Relaxed structures from a DFT study of C2H4 adsorbed on Si/Ti-terminated Ti5Si3(0001)

They can include metastable forms and reference structures, such as a clean host or a free molecule. Learned potentials proposed many of the starting structures, and made any amorphous part.

A slab (C2H4Si36Ti54, net moment 0.2 μB), relaxed in rev-vdW-DF2 with the first 48 atoms held:
96
Lattice="12.894 0 0 -6.447 11.1665 0 0 0 22.5" pbc="T T F"
Si 6.447 0.807 6
Si 2.525 1.458 6
Si 10.369 1.458 6
Ti 0 1.858 6
Ti 4.838 2.793 6
Ti 8.056 2.793 6
Si 0 4.529 6
Si 3.922 5.18 6
Si 8.972 5.18 6
Ti 6.447 5.58 6
Ti -1.609 6.515 6
Ti 1.609 6.515 6
Si 6.447 8.251 6
Si -2.525 8.902 6
Si 2.525 8.902 6
Ti 0 9.303 6
Ti -4.838 10.237 6
Ti 4.838 10.237 6
Ti 4.298 0 7.276
Ti 8.596 0 7.276
Ti -2.149 3.722 7.276
Ti 2.149 3.722 7.276
Ti -4.298 7.444 7.276
Ti 4.298 7.444 7.276
Ti 1.609 0.929 8.552
Ti 11.285 0.929 8.552
Ti 6.447 1.864 8.552
Si 3.922 2.264 8.552
Si 8.972 2.264 8.552
Si 0 2.915 8.552
Ti 4.838 4.651 8.552
Ti 8.056 4.651 8.552
Ti 0 5.586 8.552
Si -2.525 5.987 8.552
Si 2.525 5.987 8.552
Si 6.447 6.637 8.552
Ti -1.609 8.373 8.552
Ti 1.609 8.373 8.552
Ti 6.447 9.308 8.552
Si -3.922 9.709 8.552
Si 3.922 9.709 8.552
Si 0 10.36 8.552
Ti 4.298 0 9.829
Ti 8.596 0 9.829
Ti -2.149 3.722 9.829
Ti 2.149 3.722 9.829
Ti -4.298 7.444 9.829
Ti 4.298 7.444 9.829
Ti 4.867 2.811 11.025
Ti 8.017 2.812 11.036
Ti 6.443 5.537 11.037
Si 6.446 0.776 11.11
Si 2.569 1.483 11.122
Si 10.324 1.484 11.124
Ti 0 1.831 11.083
Si 0.002 4.504 11.082
Si 3.893 5.195 11.111
Si 9.005 5.199 11.145
Ti -1.574 6.536 11.084
Ti 1.583 6.533 11.085
Si 6.447 8.2 11.124
Si -2.546 8.917 11.083
Si 2.55 8.917 11.083
Ti 0.002 9.272 11.087
Ti -4.862 10.252 11.081
Ti 4.865 10.253 11.082
Ti -2.109 3.755 12.536
Ti 2.125 3.761 12.539
Ti 4.254 7.45 12.536
Ti -4.25 7.462 12.536
Ti -2.126 11.128 12.539
Ti 2.13 11.125 12.536
Ti 1.589 0.917 13.469
Ti 11.297 0.926 13.479
Ti 6.451 1.99 13.485
Si 3.886 2.244 13.534
Si 9.007 2.244 13.538
Ti 4.947 4.593 13.485
Ti 0.009 5.565 13.476
Si 6.446 6.678 13.538
Ti -1.623 8.391 13.476
Ti 1.623 8.382 13.475
Ti 6.45 9.321 13.478
Si 0.006 2.878 13.7
Ti 7.997 4.617 13.656
Si -2.484 6.01 13.687
Si 2.51 6 13.705
Si -3.951 9.733 13.697
Si 3.957 9.729 13.691
Si 0.004 10.34 13.708
C 6.424 3.71 15.106
H 6.349 2.627 15.445
H 5.449 4.187 15.444
C 7.576 4.375 15.75
H 8.293 3.733 16.272
H 7.377 5.317 16.271

A slab (C2H4Si36Ti54, net moment 3.1 μB), relaxed in rev-vdW-DF2 with the first 48 atoms held:
96
Lattice="12.894 0 0 -6.447 11.1665 0 0 0 22.5" pbc="T T F"
Si 6.447 0.807 6
Si 2.525 1.458 6
Si 10.369 1.458 6
Ti 0 1.858 6
Ti 4.838 2.793 6
Ti 8.056 2.793 6
Si 0 4.529 6
Si 3.922 5.18 6
Si 8.972 5.18 6
Ti 6.447 5.58 6
Ti -1.609 6.515 6
Ti 1.609 6.515 6
Si 6.447 8.251 6
Si -2.525 8.902 6
Si 2.525 8.902 6
Ti 0 9.303 6
Ti -4.838 10.237 6
Ti 4.838 10.237 6
Ti 4.298 0 7.276
Ti 8.596 0 7.276
Ti -2.149 3.722 7.276
Ti 2.149 3.722 7.276
Ti -4.298 7.444 7.276
Ti 4.298 7.444 7.276
Ti 1.609 0.929 8.552
Ti 11.285 0.929 8.552
Ti 6.447 1.864 8.552
Si 3.922 2.264 8.552
Si 8.972 2.264 8.552
Si 0 2.915 8.552
Ti 4.838 4.651 8.552
Ti 8.056 4.651 8.552
Ti 0 5.586 8.552
Si -2.525 5.987 8.552
Si 2.525 5.987 8.552
Si 6.447 6.637 8.552
Ti -1.609 8.373 8.552
Ti 1.609 8.373 8.552
Ti 6.447 9.308 8.552
Si -3.922 9.709 8.552
Si 3.922 9.709 8.552
Si 0 10.36 8.552
Ti 4.298 0 9.829
Ti 8.596 0 9.829
Ti -2.149 3.722 9.829
Ti 2.149 3.722 9.829
Ti -4.298 7.444 9.829
Ti 4.298 7.444 9.829
Ti -0.005 1.824 11.027
Ti -4.864 10.252 11.044
Si 6.454 0.759 11.107
Si 2.547 1.471 11.127
Si 10.334 1.478 11.072
Ti 4.868 2.796 11.088
Ti 8.024 2.802 11.087
Si -0.002 4.477 11.127
Si 3.9 5.188 11.079
Si 8.992 5.189 11.075
Ti 6.447 5.537 11.066
Ti -1.585 6.524 11.082
Ti 1.581 6.519 11.086
Si 6.451 8.206 11.119
Si -2.564 8.918 11.107
Si 2.549 8.919 11.098
Ti -0.01 9.263 11.077
Ti 4.876 10.257 11.143
Ti 4.302 0.009 12.543
Ti 2.2 3.729 12.536
Ti 10.69 3.732 12.533
Ti 4.278 7.422 12.516
Ti 8.602 7.396 12.531
Ti 2.187 11.16 12.566
Ti 11.331 0.982 13.41
Ti 1.437 0.82 13.479
Ti 6.438 1.831 13.482
Si 0.008 2.98 13.518
Ti 4.833 4.636 13.459
Ti 8.043 4.645 13.458
Ti -0.002 5.622 13.473
Ti -1.597 8.362 13.466
Ti 1.61 8.361 13.458
Ti 6.452 9.35 13.496
Si 6.438 6.601 13.638
Si -3.916 9.677 13.599
Si 3.93 2.257 13.693
Si 8.936 2.276 13.698
Si -2.493 6.001 13.707
Si 2.493 5.999 13.701
Si 3.947 9.656 13.719
Si 0.008 10.322 13.665
C 12.639 0.026 15.048
H 11.953 0.875 15.343
C 5.396 9.92 15.303
H 6.031 9.008 15.515
H 0.615 0.171 15.725
H 4.691 9.963 16.142

A slab (C2H4Si36Ti54, net moment 2.1 μB), relaxed in rev-vdW-DF2 with the first 48 atoms held:
96
Lattice="12.894 0 0 -6.447 11.1665 0 0 0 22.5" pbc="T T F"
Si 6.447 0.807 6
Si 2.525 1.458 6
Si 10.369 1.458 6
Ti 0 1.858 6
Ti 4.838 2.793 6
Ti 8.056 2.793 6
Si 0 4.529 6
Si 3.922 5.18 6
Si 8.972 5.18 6
Ti 6.447 5.58 6
Ti -1.609 6.515 6
Ti 1.609 6.515 6
Si 6.447 8.251 6
Si -2.525 8.902 6
Si 2.525 8.902 6
Ti 0 9.303 6
Ti -4.838 10.237 6
Ti 4.838 10.237 6
Ti 4.298 0 7.276
Ti 8.596 0 7.276
Ti -2.149 3.722 7.276
Ti 2.149 3.722 7.276
Ti -4.298 7.444 7.276
Ti 4.298 7.444 7.276
Ti 1.609 0.929 8.552
Ti 11.285 0.929 8.552
Ti 6.447 1.864 8.552
Si 3.922 2.264 8.552
Si 8.972 2.264 8.552
Si 0 2.915 8.552
Ti 4.838 4.651 8.552
Ti 8.056 4.651 8.552
Ti 0 5.586 8.552
Si -2.525 5.987 8.552
Si 2.525 5.987 8.552
Si 6.447 6.637 8.552
Ti -1.609 8.373 8.552
Ti 1.609 8.373 8.552
Ti 6.447 9.308 8.552
Si -3.922 9.709 8.552
Si 3.922 9.709 8.552
Si 0 10.36 8.552
Ti 4.298 0 9.829
Ti 8.596 0 9.829
Ti -2.149 3.722 9.829
Ti 2.149 3.722 9.829
Ti -4.298 7.444 9.829
Ti 4.298 7.444 9.829
Ti 4.872 2.801 11.017
Ti 6.457 5.547 11.017
Si 6.448 0.769 11.102
Si 2.574 1.483 11.146
Si 10.333 1.478 11.098
Ti 0.003 1.823 11.091
Ti 8.01 2.82 11.077
Si -0.006 4.5 11.084
Si 3.901 5.192 11.133
Si 9.005 5.197 11.102
Ti -1.577 6.531 11.074
Ti 1.579 6.533 11.086
Si 6.45 8.197 11.145
Si -2.543 8.912 11.069
Si 2.547 8.922 11.084
Ti 0.002 9.267 11.074
Ti -4.861 10.251 11.072
Ti 4.87 10.253 11.091
Ti -2.144 3.72 12.542
Ti 2.087 3.76 12.54
Ti -4.234 7.461 12.534
Ti 4.235 7.479 12.54
Ti -2.131 11.103 12.534
Ti 2.154 11.164 12.542
Ti 1.559 0.896 13.469
Ti 11.24 0.955 13.493
Ti 6.387 1.869 13.496
Si 3.822 2.218 13.457
Ti 5.055 4.525 13.518
Ti 8.022 4.701 13.497
Ti 0.019 5.572 13.473
Si 6.437 6.747 13.458
Ti -1.596 8.366 13.454
Ti 1.632 8.366 13.473
Ti 6.451 9.368 13.469
Si 8.904 2.304 13.648
Si -0.016 2.869 13.711
Si -2.485 5.991 13.68
Si 2.531 5.984 13.697
Si -3.95 9.725 13.706
Si 3.955 9.747 13.711
Si 0.016 10.324 13.68
C 5.739 3.284 15.322
C 6.47 4.551 15.323
H 6.398 2.402 15.534
H 7.563 4.42 15.536
H 4.844 3.219 15.954
H 6.078 5.357 15.957
